Relaxed structures from a DFT study of Ni on Si's site paired with one Si vacancy in Ni2Si (Pnma)

They can include metastable forms and reference structures, such as a clean host or a free molecule. Learned potentials proposed many of the starting structures, and made any amorphous part.

A periodic cell (Ni97Si46), relaxed in r2SCAN:
143
Lattice="9.8632 0 7.0088 9.8632 0 -7.0088 0 11.0927 -7.0088" pbc="T T T"
Ni 10.083 10.163 -12.575
Ni 9.04 8.325 -10.93
Ni 10.696 6.467 -10.096
Ni 5.793 10.163 -10.078
Ni 10.715 10.177 -10.092
Si 8.431 6.473 -9.71
Si 8.442 10.177 -9.711
Si 13.332 10.157 -9.71
Ni 7.191 8.315 -9.074
Ni 12.116 8.303 -9.064
Ni 4.73 8.317 -8.456
Ni 9.653 4.617 -8.45
Ni 9.647 8.334 -8.441
Ni 14.586 8.307 -8.442
Si 10.927 2.766 -7.808
Si 5.973 6.467 -7.819
Si 10.899 6.469 -7.815
Si 10.9 10.178 -7.808
Si 15.831 10.172 -7.808
Si 5.857 10.243 -7.738
Ni 8.236 2.77 -7.438
Ni 8.242 6.472 -7.427
Ni 13.168 6.465 -7.425
Ni 3.295 10.143 -7.45
Ni 8.175 10.171 -7.433
Ni 13.169 10.165 -7.425
Ni 18.102 10.171 -7.429
Ni 6.555 4.618 -6.584
Ni 11.523 4.632 -6.591
Ni 6.565 8.32 -6.609
Ni 11.484 8.327 -6.588
Ni 16.426 8.313 -6.594
Si 13.835 4.59 -6.274
Si 8.856 0.926 -6.209
Si 8.828 4.62 -6.204
Si 3.88 8.314 -6.211
Si 8.817 8.335 -6.203
Si 13.758 8.32 -6.203
Ni 10.097 2.783 -5.579
Ni 5.148 6.479 -5.579
Ni 10.079 6.473 -5.574
Ni 15.007 6.473 -5.566
Ni 10.059 10.192 -5.577
Ni 15.015 10.165 -5.569
Ni 5.162 10.073 -5.502
Ni 7.634 2.763 -4.966
Ni 12.557 2.797 -4.997
Ni 12.543 6.483 -4.954
Ni 2.683 10.129 -4.972
Ni 2.679 6.456 -4.942
Ni 7.617 6.466 -4.942
Ni 17.471 6.477 -4.937
Ni 7.605 10.209 -4.921
Ni 12.54 10.168 -4.941
Ni 17.483 10.18 -4.941
Si 6.382 0.934 -4.277
Si 11.368 0.931 -4.32
Si 6.396 4.607 -4.286
Si 11.313 4.609 -4.307
Si 16.217 4.61 -4.33
Si 1.443 8.317 -4.303
Si 6.366 8.33 -4.315
Si 11.292 8.324 -4.31
Si 16.229 8.326 -4.309
Ni 9.07 0.932 -3.928
Ni 13.838 0.922 -3.892
Ni 4.13 4.618 -3.938
Ni 9.039 4.611 -3.923
Ni 13.932 4.638 -3.933
Ni 4.086 8.298 -3.913
Ni 9.027 8.323 -3.926
Ni 13.961 8.33 -3.921
Ni 10.671 2.766 -3.078
Ni 15.612 2.766 -3.063
Ni 5.785 6.474 -3.09
Ni 10.711 6.467 -3.09
Ni 15.635 6.468 -3.091
Ni 5.742 10.177 -3.071
Ni 10.699 10.168 -3.085
Ni 5.881 2.778 -3.021
Si 3.615 2.776 -2.683
Si 8.363 2.766 -2.69
Si 13.334 2.783 -2.713
Si 18.275 2.766 -2.712
Si 3.525 6.446 -2.689
Si 8.446 6.473 -2.705
Si 13.364 6.475 -2.704
Si 8.431 10.176 -2.705
Si 13.391 10.197 -2.693
Ni 2.249 0.947 -2.074
Ni 17.036 0.919 -2.097
Ni 2.253 4.607 -2.088
Ni 12.107 4.621 -2.057
Ni 17.043 4.625 -2.067
Ni 7.186 8.322 -2.067
Ni 12.12 8.326 -2.069
Ni 7.185 0.881 -2.031
Ni 12.093 0.932 -2.024
Ni 7.199 4.674 -2.041
Ni 4.718 0.956 -1.554
Ni 4.737 4.614 -1.493
Ni 9.628 0.923 -1.418
Ni 14.575 0.924 -1.44
Ni 9.643 4.612 -1.43
Ni 14.577 4.622 -1.443
Ni 9.651 8.323 -1.442
Si 10.882 2.769 -0.798
Si 15.824 2.768 -0.792
Si 5.962 6.445 -0.798
Si 10.889 6.462 -0.806
Si 10.91 10.18 -0.801
Ni 3.295 2.785 -0.463
Ni 8.138 2.78 -0.453
Ni 13.162 2.776 -0.42
Ni 8.233 6.469 -0.418
Ni 13.161 6.47 -0.423
Ni 1.659 0.918 0.42
Ni 11.491 0.932 0.436
Ni 16.434 0.924 0.427
Ni 6.509 1.014 0.389
Ni 6.512 4.585 0.388
Ni 11.495 4.614 0.422
Ni 11.474 8.307 0.416
Ni 4.078 0.934 0.744
Si 8.746 0.947 0.791
Si 13.765 0.929 0.791
Si 8.758 4.593 0.794
Si 13.768 4.617 0.799
Si 8.831 8.316 0.806
Ni 10.058 2.773 1.436
Ni 10.065 6.443 1.436
Ni 15.021 2.771 1.46
Ni 5.163 2.855 1.538
Ni 7.605 2.739 2.065
Ni 12.545 2.786 2.087
Si 6.194 0.928 2.616
Si 11.306 0.933 2.71
Si 11.274 4.615 2.696
Ni 9.054 0.925 3.072
Ni 13.975 0.933 3.053
Ni 9.007 4.621 3.078
Ni 10.671 2.78 3.928
Ni 9.65 0.926 5.559

A periodic cell (Ni97Si46), relaxed in r2SCAN:
143
Lattice="9.8632 0 7.0088 9.8632 0 -7.0088 0 11.0927 -7.0088" pbc="T T T"
Ni 10.046 10.094 -12.545
Ni 9.029 8.291 -10.928
Ni 10.748 6.458 -10.096
Ni 5.804 10.114 -10.123
Ni 10.699 10.169 -10.083
Si 13.326 10.191 -9.759
Si 8.486 6.438 -9.69
Si 8.43 10.153 -9.717
Ni 7.195 8.279 -9.084
Ni 12.123 8.322 -9.076
Ni 4.726 8.301 -8.49
Ni 14.59 8.338 -8.49
Ni 9.681 4.595 -8.449
Ni 9.649 8.331 -8.438
Si 5.982 6.46 -7.824
Si 10.911 6.484 -7.811
Si 5.89 10.186 -7.794
Si 10.896 10.187 -7.804
Si 15.846 10.178 -7.824
Ni 13.201 6.441 -7.457
Ni 3.337 10.198 -7.457
Ni 13.174 10.162 -7.455
Ni 8.185 2.773 -7.419
Ni 8.245 6.474 -7.42
Ni 8.189 10.184 -7.428
Ni 18.108 10.165 -7.42
Ni 13.711 4.166 -6.598
Ni 6.577 4.633 -6.573
Ni 6.54 8.336 -6.612
Ni 11.5 8.335 -6.596
Ni 16.403 8.303 -6.613
Ni 11.368 4.702 -6.538
Si 8.887 0.932 -6.231
Si 8.887 4.614 -6.231
Si 13.779 8.286 -6.248
Si 3.916 8.353 -6.248
Si 8.795 8.354 -6.2
Ni 10.064 2.773 -5.563
Ni 14.974 6.418 -5.559
Ni 5.143 6.49 -5.588
Ni 15.006 10.149 -5.588
Ni 5.111 10.221 -5.559
Ni 10.066 10.194 -5.578
Ni 10.046 6.544 -5.537
Ni 12.463 2.773 -4.985
Ni 2.676 6.485 -4.975
Ni 12.519 6.493 -5.009
Ni 2.656 10.146 -5.008
Ni 12.539 10.154 -4.975
Ni 7.611 2.773 -4.93
Ni 17.474 6.416 -4.912
Ni 7.604 6.483 -4.949
Ni 7.611 10.223 -4.912
Ni 17.467 10.156 -4.949
Si 6.361 0.918 -4.277
Si 11.336 0.917 -4.283
Si 6.361 4.628 -4.277
Si 11.337 4.629 -4.283
Si 16.136 4.6 -4.317
Si 1.434 8.321 -4.311
Si 11.297 8.318 -4.31
Si 16.217 8.27 -4.338
Si 6.354 8.368 -4.338
Ni 13.851 0.94 -4.007
Ni 4.07 4.629 -3.989
Ni 13.851 4.606 -4.008
Ni 4.083 8.339 -3.956
Ni 13.946 8.3 -3.956
Ni 9.046 0.918 -3.928
Ni 9.047 4.628 -3.928
Ni 9.029 8.348 -3.919
Ni 10.672 2.773 -3.067
Ni 15.599 6.448 -3.092
Ni 5.804 6.525 -3.114
Ni 10.699 6.47 -3.075
Ni 5.736 10.191 -3.091
Ni 10.748 10.181 -3.087
Ni 5.814 2.773 -3.022
Ni 15.625 2.773 -2.982
Si 13.341 2.773 -2.75
Si 13.326 6.448 -2.75
Si 3.521 2.773 -2.716
Si 8.405 2.773 -2.695
Si 3.517 6.482 -2.73
Si 8.431 6.486 -2.708
Si 8.486 10.2 -2.681
Si 13.38 10.157 -2.73
Si 18.423 2.773 -2.643
Ni 7.205 0.88 -2.061
Ni 17.07 0.926 -2.082
Ni 17.07 4.62 -2.082
Ni 7.205 4.667 -2.061
Ni 12.123 8.316 -2.067
Ni 7.195 8.359 -2.075
Ni 2.298 0.929 -1.987
Ni 12.101 0.937 -2.037
Ni 2.298 4.617 -1.986
Ni 12.101 4.609 -2.037
Ni 4.783 0.863 -1.672
Ni 4.783 4.683 -1.672
Ni 14.583 0.91 -1.489
Ni 14.583 4.636 -1.489
Ni 9.624 0.955 -1.394
Ni 9.624 4.591 -1.394
Ni 9.649 8.307 -1.429
Si 10.92 2.773 -0.787
Si 5.89 6.453 -0.786
Si 10.896 6.452 -0.796
Si 10.911 10.154 -0.802
Si 15.8 2.773 -0.745
Si 5.591 2.773 -0.639
Si 2.088 2.773 -0.493
Ni 13.204 2.773 -0.451
Ni 8.047 2.773 -0.438
Ni 8.189 6.455 -0.419
Ni 13.174 6.477 -0.446
Ni 6.494 0.944 0.406
Ni 11.509 0.93 0.436
Ni 16.441 0.913 0.436
Ni 3.848 1.38 0.411
Ni 6.494 4.602 0.406
Ni 11.509 4.616 0.436
Ni 11.5 8.304 0.413
Ni 1.505 0.844 0.472
Si 13.795 0.92 0.752
Si 8.752 0.961 0.819
Si 8.751 4.585 0.819
Si 13.795 4.626 0.752
Si 8.795 8.285 0.809
Ni 10.066 6.444 1.431
Ni 10.087 2.773 1.452
Ni 15.022 2.773 1.473
Ni 5.232 2.773 1.691
Ni 12.556 2.773 2.012
Ni 7.665 2.773 2.157
Si 6.273 0.946 2.692
Si 11.358 0.944 2.731
Si 11.358 4.602 2.731
Ni 13.933 0.917 3.02
Ni 9.112 0.938 3.094
Ni 9.112 4.608 3.094
Ni 10.829 2.773 4.028
Ni 9.681 0.951 5.568

A periodic cell (Ni97Si46), relaxed in r2SCAN:
143
Lattice="9.8632 0 7.0088 9.8632 0 -7.0088 0 11.0927 -7.0088" pbc="T T T"
Ni 10.085 10.159 -12.584
Ni 9.029 8.334 -10.939
Ni 10.684 6.485 -10.107
Ni 5.785 10.172 -10.089
Ni 10.727 10.216 -10.117
Si 8.41 6.472 -9.721
Si 8.453 10.191 -9.711
Si 13.341 10.162 -9.708
Ni 7.19 8.328 -9.074
Ni 12.106 8.324 -9.073
Ni 9.621 4.614 -8.517
Ni 4.73 8.29 -8.455
Ni 9.64 8.352 -8.459
Ni 14.581 8.308 -8.443
Si 10.861 2.744 -7.801
Si 6.006 6.458 -7.822
Si 10.848 6.495 -7.829
Si 5.871 10.186 -7.766
Si 10.91 10.179 -7.826
Si 15.84 10.168 -7.819
Ni 3.309 10.138 -7.456
Ni 8.244 2.767 -7.437
Ni 8.269 6.459 -7.425
Ni 13.12 6.456 -7.43
Ni 8.18 10.165 -7.433
Ni 13.177 10.158 -7.423
Ni 18.099 10.173 -7.436
Ni 11.324 4.633 -6.665
Ni 6.63 4.613 -6.585
Ni 6.586 8.298 -6.6
Ni 11.484 8.334 -6.594
Ni 16.428 8.32 -6.599
Si 8.861 0.924 -6.212
Si 8.924 4.602 -6.198
Si 3.883 8.309 -6.205
Si 8.838 8.322 -6.21
Si 13.763 8.298 -6.198
Si 13.49 4.605 -6.066
Ni 15.009 6.417 -5.615
Ni 5.156 6.455 -5.589
Ni 10.068 10.174 -5.576
Ni 15.018 10.173 -5.578
Ni 10.124 2.707 -5.521
Ni 10.092 6.502 -5.539
Ni 5.168 10.064 -5.517
Ni 12.573 6.55 -4.968
Ni 17.473 6.488 -4.967
Ni 2.687 10.161 -4.973
Ni 7.626 2.77 -4.948
Ni 7.632 6.445 -4.927
Ni 2.681 6.466 -4.935
Ni 12.543 10.146 -4.942
Ni 7.601 10.222 -4.923
Ni 17.486 10.196 -4.942
Si 6.353 0.936 -4.307
Si 11.444 1.043 -4.338
Ni 11.678 4.372 -4.342
Si 6.368 4.617 -4.314
Si 16.251 4.609 -4.319
Si 1.442 8.339 -4.308
Si 6.376 8.315 -4.315
Si 11.275 8.311 -4.301
Si 16.241 8.331 -4.319
Ni 9.091 0.934 -3.93
Ni 13.802 0.946 -3.873
Ni 4.102 4.617 -3.919
Ni 9.159 4.585 -3.949
Ni 14.037 4.681 -3.886
Ni 4.091 8.309 -3.915
Ni 9.017 8.316 -3.928
Ni 13.993 8.333 -3.916
Ni 5.78 2.787 -3.068
Ni 15.5 2.764 -3.07
Ni 10.784 6.405 -3.114
Ni 5.759 6.466 -3.091
Ni 15.649 6.491 -3.092
Ni 5.755 10.16 -3.076
Ni 10.695 10.161 -3.086
Ni 10.65 2.732 -2.999
Si 13.162 2.855 -2.86
Si 3.497 2.777 -2.687
Si 8.4 2.782 -2.719
Si 18.308 2.762 -2.713
Si 8.523 6.433 -2.721
Si 3.501 6.467 -2.691
Si 13.321 6.462 -2.72
Si 8.416 10.171 -2.71
Si 13.373 10.175 -2.708
Ni 2.241 0.922 -2.053
Ni 7.177 0.924 -2.061
Ni 17.024 0.944 -2.134
Ni 2.24 4.632 -2.08
Ni 17.023 4.597 -2.086
Ni 7.189 4.65 -2.079
Ni 7.198 8.284 -2.076
Ni 12.12 8.323 -2.069
Ni 12.109 0.935 -2.017
Ni 12.11 4.634 -1.949
Ni 4.695 0.933 -1.536
Ni 9.658 8.324 -1.452
Ni 9.628 0.921 -1.407
Ni 14.589 0.894 -1.449
Ni 4.697 4.637 -1.397
Ni 9.636 4.594 -1.44
Ni 14.591 4.653 -1.419
Si 10.923 2.769 -0.764
Si 15.825 2.774 -0.813
Si 5.98 6.462 -0.81
Si 10.883 6.462 -0.825
Si 10.913 10.169 -0.803
Si 5.857 2.761 -0.742
Ni 13.212 2.771 -0.469
Ni 3.242 2.811 -0.407
Ni 8.175 2.768 -0.433
Ni 8.255 6.475 -0.437
Ni 13.157 6.474 -0.416
Ni 1.67 0.907 0.414
Ni 6.531 0.929 0.419
Ni 11.503 0.917 0.435
Ni 16.445 0.931 0.412
Ni 6.62 4.629 0.404
Ni 11.474 4.628 0.446
Ni 11.484 8.309 0.412
Ni 4.058 0.939 0.774
Si 8.783 0.923 0.808
Si 13.772 0.933 0.781
Si 8.847 4.609 0.787
Si 13.744 4.615 0.8
Si 8.833 8.327 0.794
Ni 10.064 2.757 1.443
Ni 15.021 2.783 1.432
Ni 10.071 6.48 1.438
Ni 5.127 2.933 1.466
Ni 12.546 2.791 2.049
Ni 7.592 2.706 2.091
Si 6.136 0.941 2.633
Si 11.329 0.922 2.71
Si 11.271 4.625 2.709
Ni 9.078 0.919 3.075
Ni 13.941 0.934 3.058
Ni 8.988 4.619 3.06
Ni 10.71 2.774 3.922
Ni 9.638 0.909 5.55

A periodic cell (Ni97Si46), relaxed in r2SCAN:
143
Lattice="9.8632 0 7.0088 9.8632 0 -7.0088 0 11.0927 -7.0088" pbc="T T T"
Ni 10.098 10.203 -12.6
Ni 9.049 8.327 -10.931
Ni 10.719 6.464 -10.095
Ni 10.704 10.18 -10.102
Ni 5.827 10.147 -10.035
Si 8.457 6.468 -9.706
Si 8.425 10.181 -9.71
Si 13.373 10.169 -9.734
Ni 7.211 8.282 -9.067
Ni 12.125 8.322 -9.066
Ni 9.661 8.318 -8.452
Ni 9.657 4.604 -8.449
Ni 14.594 8.317 -8.445
Ni 4.747 8.354 -8.439
Si 10.955 2.745 -7.814
Si 5.967 6.478 -7.804
Si 10.898 6.461 -7.814
Si 10.914 10.18 -7.821
Si 15.82 10.177 -7.814
Si 5.872 10.373 -7.607
Ni 8.232 2.768 -7.438
Ni 8.244 6.464 -7.423
Ni 13.16 6.477 -7.424
Ni 8.167 10.135 -7.447
Ni 3.33 10.164 -7.439
Ni 13.183 10.166 -7.442
Ni 18.093 10.176 -7.429
Ni 6.558 4.618 -6.579
Ni 11.511 4.622 -6.595
Ni 6.57 8.33 -6.608
Ni 11.469 8.33 -6.592
Ni 16.433 8.327 -6.583
Si 13.807 4.612 -6.267
Si 8.817 0.927 -6.207
Si 8.834 4.606 -6.205
Si 3.854 8.297 -6.21
Si 8.831 8.328 -6.206
Si 13.743 8.327 -6.202
Ni 10.106 2.75 -5.6
Ni 5.146 6.477 -5.574
Ni 10.072 6.461 -5.568
Ni 14.996 6.495 -5.554
Ni 10.037 10.229 -5.613
Ni 5.143 9.99 -5.457
Ni 15.011 10.154 -5.548
Ni 7.632 2.744 -4.965
Ni 12.556 2.821 -4.992
Ni 12.526 6.499 -4.955
Ni 2.689 10.128 -4.977
Ni 7.589 10.213 -4.96
Ni 12.518 10.156 -4.957
Ni 2.676 6.44 -4.946
Ni 7.611 6.465 -4.947
Ni 17.473 6.485 -4.929
Ni 17.491 10.177 -4.939
Si 11.365 0.936 -4.332
Si 6.411 4.604 -4.279
Si 11.298 4.616 -4.306
Si 16.227 4.623 -4.268
Si 1.454 8.321 -4.304
Si 6.368 8.322 -4.295
Si 11.261 8.332 -4.316
Si 16.233 8.328 -4.295
Si 6.389 0.906 -4.249
Ni 13.853 0.927 -3.956
Ni 9.068 0.927 -3.924
Ni 4.138 4.611 -3.939
Ni 9.017 4.601 -3.921
Ni 13.919 4.678 -3.914
Ni 4.078 8.277 -3.901
Ni 8.999 8.322 -3.922
Ni 13.964 8.333 -3.919
Ni 15.68 2.702 -3.063
Ni 10.66 2.767 -3.086
Ni 5.792 6.462 -3.081
Ni 10.699 6.476 -3.09
Ni 15.622 6.483 -3.072
Ni 5.798 10.239 -3.096
Ni 10.665 10.172 -3.098
Ni 5.885 2.752 -3.048
Si 8.359 2.744 -2.687
Si 3.614 2.768 -2.698
Si 13.385 2.783 -2.738
Si 18.237 2.755 -2.722
Si 3.515 6.436 -2.686
Si 8.422 6.46 -2.701
Si 13.349 6.495 -2.696
Si 8.397 10.185 -2.714
Si 13.378 10.184 -2.722
Ni 12.101 0.938 -2.06
Ni 2.227 0.952 -2.117
Ni 2.253 4.582 -2.096
Ni 12.114 4.611 -2.063
Ni 17.048 4.635 -2.051
Ni 7.182 8.323 -2.059
Ni 12.116 8.343 -2.073
Ni 17.054 0.915 -2.012
Ni 7.192 4.633 -2.001
Ni 7.164 0.875 -1.919
Ni 4.667 0.873 -1.68
Ni 14.572 0.927 -1.478
Ni 4.731 4.641 -1.481
Ni 9.662 4.654 -1.461
Ni 9.622 0.902 -1.398
Ni 14.588 4.62 -1.444
Ni 9.652 8.345 -1.445
Si 10.863 2.765 -0.804
Si 15.817 2.767 -0.784
Si 5.968 6.464 -0.787
Si 10.892 6.478 -0.807
Si 10.948 10.208 -0.811
Ni 5.854 2.621 -0.597
Ni 3.334 2.766 -0.459
Ni 8.258 2.812 -0.434
Ni 13.16 2.783 -0.439
Ni 8.247 6.488 -0.412
Ni 13.159 6.467 -0.425
Ni 1.799 0.923 0.43
Ni 11.538 0.932 0.415
Ni 16.395 0.921 0.449
Ni 11.474 4.612 0.415
Ni 11.466 8.325 0.41
Ni 6.57 4.657 0.457
Ni 4.428 0.942 0.655
Si 13.797 0.932 0.747
Si 8.545 0.929 0.764
Si 8.827 4.619 0.799
Si 13.755 4.617 0.797
Si 8.845 8.336 0.807
Ni 10.047 2.723 1.423
Ni 10.076 6.468 1.447
Ni 15.013 2.786 1.47
Ni 5.138 2.949 1.64
Ni 7.588 2.723 2.032
Ni 12.527 2.791 2.073
Si 6.165 0.931 2.342
Si 11.26 0.93 2.676
Si 11.256 4.604 2.691
Ni 9.006 0.921 3.05
Ni 13.956 0.926 2.992
Ni 8.995 4.615 3.084
Ni 10.633 2.772 3.92
Ni 9.656 0.925 5.566

A periodic cell (Ni97Si46), relaxed in r2SCAN:
143
Lattice="9.8632 0 7.0088 9.8632 0 -7.0088 0 11.0927 -7.0088" pbc="T T T"
Ni 10.058 10.108 -12.552
Ni 9.023 8.309 -10.922
Ni 10.726 6.475 -10.086
Ni 5.792 10.149 -10.109
Ni 10.691 10.171 -10.086
Si 8.445 6.447 -9.703
Si 8.421 10.167 -9.713
Si 13.33 10.165 -9.724
Ni 7.188 8.302 -9.082
Ni 12.113 8.321 -9.068
Ni 9.639 4.701 -8.506
Ni 4.729 8.288 -8.479
Ni 14.581 8.321 -8.472
Ni 9.654 8.311 -8.426
Si 5.99 6.444 -7.827
Si 10.952 6.458 -7.785
Si 5.861 10.198 -7.788
Si 10.905 10.163 -7.808
Si 15.842 10.186 -7.833
Ni 10.873 2.787 -7.747
Ni 3.327 10.139 -7.46
Ni 8.278 2.774 -7.439
Ni 13.226 6.432 -7.395
Ni 8.237 6.481 -7.417
Ni 8.171 10.162 -7.436
Ni 13.181 10.159 -7.436
Ni 18.092 10.156 -7.421
Ni 6.643 4.617 -6.6
Ni 6.537 8.314 -6.61
Ni 11.517 8.322 -6.584
Ni 16.393 8.306 -6.614
Ni 11.565 4.691 -6.484
Si 8.954 0.938 -6.254
Si 8.967 4.606 -6.262
Si 3.916 8.313 -6.222
Si 8.79 8.34 -6.198
Si 13.794 8.295 -6.222
Ni 5.156 6.447 -5.586
Ni 10.066 10.161 -5.577
Ni 15.02 10.178 -5.591
Ni 10.083 2.776 -5.464
Ni 15.004 6.437 -5.542
Ni 10.065 6.521 -5.547
Ni 5.143 10.133 -5.541
Ni 7.618 2.771 -4.954
Ni 12.515 2.789 -4.969
Ni 2.691 6.479 -4.951
Ni 7.605 6.481 -4.951
Ni 12.53 6.539 -4.955
Ni 2.676 10.139 -4.988
Ni 12.546 10.143 -4.963
Ni 17.472 10.16 -4.952
Ni 17.484 6.441 -4.926
Ni 7.595 10.238 -4.922
Si 16.113 4.615 -4.357
Si 6.366 0.928 -4.32
Si 11.345 0.919 -4.289
Si 6.361 4.616 -4.323
Si 11.348 4.644 -4.266
Si 1.436 8.322 -4.3
Si 6.356 8.345 -4.321
Si 11.26 8.326 -4.303
Si 16.227 8.293 -4.33
Ni 13.85 4.649 -3.963
Ni 9.04 0.917 -3.935
Ni 13.824 0.929 -3.91
Ni 4.09 4.628 -3.916
Ni 9.037 4.634 -3.943
Ni 4.085 8.309 -3.925
Ni 8.991 8.341 -3.919
Ni 13.969 8.321 -3.936
Ni 5.744 2.771 -3.094
Ni 10.7 2.777 -3.052
Ni 15.508 2.788 -3.101
Ni 5.775 6.475 -3.087
Ni 10.669 6.481 -3.068
Ni 15.623 6.457 -3.088
Ni 5.733 10.198 -3.092
Ni 10.704 10.161 -3.083
Si 3.435 2.758 -2.74
Si 8.424 2.775 -2.718
Si 13.286 2.799 -2.716
Si 3.505 6.459 -2.666
Si 8.401 6.473 -2.709
Si 13.358 6.469 -2.716
Si 8.426 10.205 -2.697
Si 13.37 10.172 -2.716
Ni 17.034 0.997 -2.17
Ni 7.178 0.928 -2.07
Ni 7.16 4.618 -2.073
Ni 17.046 4.562 -2.143
Ni 7.171 8.342 -2.079
Ni 12.114 8.314 -2.073
Ni 2.266 0.906 -2.017
Ni 12.097 0.921 -2.019
Ni 2.272 4.629 -1.989
Ni 12.097 4.647 -2.022
Ni 4.714 0.949 -1.565
Ni 9.627 0.909 -1.422
Ni 14.586 0.932 -1.45
Ni 4.667 4.503 -1.406
Ni 9.625 4.627 -1.438
Ni 14.587 4.617 -1.443
Ni 9.638 8.322 -1.428
Si 5.955 2.76 -0.774
Si 10.881 2.77 -0.781
Si 15.884 2.773 -0.835
Si 5.864 6.418 -0.777
Si 10.889 6.474 -0.797
Si 10.917 10.164 -0.79
Ni 8.231 2.774 -0.419
Ni 13.163 2.78 -0.443
Ni 8.188 6.475 -0.432
Ni 13.169 6.463 -0.427
Si 3.209 3.025 -0.178
Ni 6.537 0.936 0.408
Ni 11.484 0.915 0.431
Ni 16.498 0.924 0.4
Ni 6.615 4.631 0.404
Ni 11.473 4.628 0.431
Ni 11.507 8.31 0.419
Ni 1.598 0.859 0.472
Ni 3.964 1.048 0.682
Si 8.791 0.923 0.807
Si 13.762 0.928 0.769
Si 8.839 4.624 0.803
Si 13.755 4.616 0.798
Si 8.789 8.3 0.813
Ni 10.075 2.764 1.447
Ni 15.038 2.774 1.392
Ni 5.119 2.949 1.434
Ni 10.079 6.485 1.447
Ni 12.569 2.777 1.995
Ni 7.607 2.757 2.138
Si 6.161 0.976 2.615
Si 11.366 0.908 2.714
Si 11.359 4.631 2.717
Ni 13.954 0.913 3.041
Ni 9.112 0.933 3.059
Ni 9.096 4.615 3.061
Ni 10.843 2.772 3.881
Si 8.62 2.773 4.344
Ni 9.636 0.859 5.515

A periodic cell (Ni97Si46), relaxed in r2SCAN:
143
Lattice="9.8632 0 7.0088 9.8632 0 -7.0088 0 11.0927 -7.0088" pbc="T T T"
Ni 10.066 10.145 -12.573
Ni 9.013 8.298 -10.92
Ni 10.728 6.469 -10.078
Ni 5.781 10.148 -10.116
Ni 10.685 10.158 -10.082
Si 8.416 6.43 -9.711
Si 13.338 10.144 -9.707
Si 8.425 10.156 -9.717
Ni 7.179 8.301 -9.086
Ni 12.12 8.302 -9.062
Ni 9.598 4.749 -8.5
Ni 4.718 8.327 -8.462
Ni 14.581 8.312 -8.462
Ni 9.658 8.276 -8.43
Ni 10.628 2.773 -7.774
Si 10.997 6.435 -7.784
Si 5.969 6.462 -7.838
Si 5.91 10.207 -7.805
Si 10.873 10.152 -7.799
Si 15.832 10.177 -7.838
Ni 8.178 2.773 -7.443
Ni 13.272 6.366 -7.39
Ni 8.202 6.487 -7.414
Ni 8.235 10.148 -7.434
Ni 13.16 10.151 -7.428
Ni 18.064 10.152 -7.414
Ni 3.409 10.274 -7.39
Ni 6.596 4.624 -6.617
Ni 6.544 8.333 -6.611
Ni 11.513 8.309 -6.584
Ni 16.407 8.307 -6.61
Ni 11.57 4.638 -6.502
Si 8.93 0.951 -6.266
Si 8.93 4.595 -6.266
Ni 14.148 4.146 -6.221
Si 8.803 8.327 -6.188
Si 13.782 8.286 -6.224
Si 3.919 8.353 -6.224
Ni 15.015 6.449 -5.557
Ni 5.152 6.471 -5.593
Ni 10.066 6.495 -5.564
Ni 5.152 10.19 -5.557
Ni 10.08 10.15 -5.553
Ni 15.015 10.168 -5.593
Ni 10.062 2.773 -5.457
Ni 7.609 2.773 -4.955
Ni 2.688 6.5 -4.952
Ni 7.606 6.484 -4.951
Ni 12.535 6.511 -4.969
Ni 2.672 10.128 -4.969
Ni 12.551 10.14 -4.952
Ni 17.469 10.155 -4.951
Ni 12.492 2.773 -4.943
Ni 17.476 6.407 -4.918
Ni 7.613 10.232 -4.919
Si 16 4.564 -4.438
Si 6.372 0.929 -4.318
Si 11.337 0.913 -4.268
Si 6.372 4.618 -4.318
Si 11.337 4.633 -4.268
Si 1.42 8.322 -4.298
Si 11.283 8.317 -4.298
Si 16.226 8.28 -4.33
Si 6.362 8.359 -4.33
Ni 4.101 4.646 -3.961
Ni 9.036 0.913 -3.944
Ni 13.803 0.9 -3.89
Ni 9.036 4.633 -3.944
Ni 13.803 4.646 -3.89
Ni 4.098 8.312 -3.929
Ni 9.013 8.341 -3.911
Ni 13.961 8.327 -3.929
Ni 15.436 2.773 -3.16
Ni 15.61 6.44 -3.098
Ni 5.781 6.492 -3.107
Ni 10.685 6.481 -3.073
Ni 5.746 10.199 -3.098
Ni 10.728 10.17 -3.069
Ni 5.812 2.773 -3.038
Ni 10.683 2.773 -3.043
Si 3.51 2.773 -2.811
Si 8.403 2.773 -2.715
Si 13.232 2.773 -2.71
Si 3.502 6.451 -2.675
Si 8.425 6.483 -2.708
Si 13.338 6.495 -2.699
Si 8.416 10.209 -2.702
Si 13.365 10.188 -2.675
Ni 17.011 1.03 -2.204
Ni 17.011 4.516 -2.205
Ni 7.192 0.888 -2.078
Ni 7.192 4.659 -2.078
Ni 7.179 8.339 -2.077
Ni 12.12 8.337 -2.053
Ni 12.082 0.893 -2.003
Ni 2.272 0.966 -1.993
Ni 2.272 4.58 -1.993
Ni 12.082 4.653 -2.003
Ni 4.736 0.964 -1.562
Ni 4.736 4.583 -1.563
Ni 14.571 0.912 -1.456
Ni 14.571 4.635 -1.457
Ni 9.624 0.934 -1.431
Ni 9.624 4.613 -1.431
Ni 9.658 8.363 -1.422
Si 15.81 2.773 -0.855
Si 10.896 2.773 -0.778
Si 5.909 6.432 -0.796
Si 10.873 6.488 -0.79
Si 10.997 10.204 -0.775
Si 5.78 2.773 -0.572
Si 2.921 2.774 -0.356
Ni 8.156 2.773 -0.429
Ni 13.18 2.773 -0.44
Ni 8.235 6.491 -0.425
Ni 13.16 6.488 -0.419
Ni 6.645 0.904 0.387
Ni 11.476 0.91 0.432
Ni 16.459 0.923 0.392
Ni 6.645 4.643 0.387
Ni 11.476 4.636 0.432
Ni 11.513 8.331 0.425
Ni 1.707 0.909 0.506
Si 8.847 0.935 0.803
Si 13.765 0.92 0.774
Ni 4.285 1.401 0.788
Si 8.847 4.611 0.803
Si 13.765 4.626 0.774
Si 8.803 8.312 0.821
Ni 10.084 2.773 1.442
Ni 15.036 2.773 1.42
Ni 10.08 6.489 1.455
Ni 12.573 2.773 1.987
Ni 7.604 2.773 2.166
Si 6.137 0.982 2.571
Si 11.377 0.907 2.712
Si 11.377 4.639 2.711
Ni 13.964 0.9 3.048
Ni 9.128 0.938 3.059
Ni 9.128 4.608 3.059
Ni 10.851 2.773 3.863
Si 8.655 2.773 4.365
Ni 9.598 0.797 5.518
